Relaxed structures: Fm-3m Al(110) on P-4m2 Si3Ge(112) [diamond structure (110)]

4 cells of Al(110) on 1 of Si3Ge(112), with [1-10] along [1-10]; the film is strained by −2.5% and −2.8% in the plane and +2.9% along its normal. The learned potential PET-MAD placed the film on the substrate, for up to three pairs of terminations. DFT then relaxed up to 6 Å on each side of the interface, with the rest of the substrate held and the rest of the film rigid, and the same atoms of each slab alone.

The strained slab of Fm-3m Al(110) alone (Al36), relaxed in r2SCAN+rVV10:
36
Lattice="5.4703 0 0 0 7.7543 0 0 0 25.6" pbc="T T F"
Al 0.657 0.955 7.165
Al 3.392 0.955 7.165
Al 0.657 4.833 7.165
Al 3.392 4.833 7.165
Al 2.024 2.894 8.484
Al 4.759 2.894 8.484
Al 2.024 6.771 8.484
Al 4.759 6.771 8.484
Al 0.656 0.956 9.939
Al 3.391 0.956 9.939
Al 0.656 4.833 9.939
Al 3.391 4.833 9.939
Al 2.023 2.894 11.349
Al 4.759 2.894 11.349
Al 2.023 6.771 11.349
Al 4.759 6.771 11.349
Al 0.655 0.956 12.798
Al 3.39 0.956 12.798
Al 0.655 4.833 12.798
Al 3.39 4.833 12.798
Al 2.024 2.893 14.263
Al 4.759 2.893 14.263
Al 2.024 6.77 14.263
Al 4.759 6.77 14.263
Al 0.657 0.957 15.683
Al 3.393 0.957 15.683
Al 0.657 4.834 15.683
Al 3.393 4.834 15.683
Al 2.026 2.894 17.159
Al 4.761 2.894 17.159
Al 2.026 6.771 17.159
Al 4.761 6.771 17.159
Al 0.659 0.956 18.551
Al 3.394 0.956 18.551
Al 0.659 4.833 18.551
Al 3.394 4.833 18.551
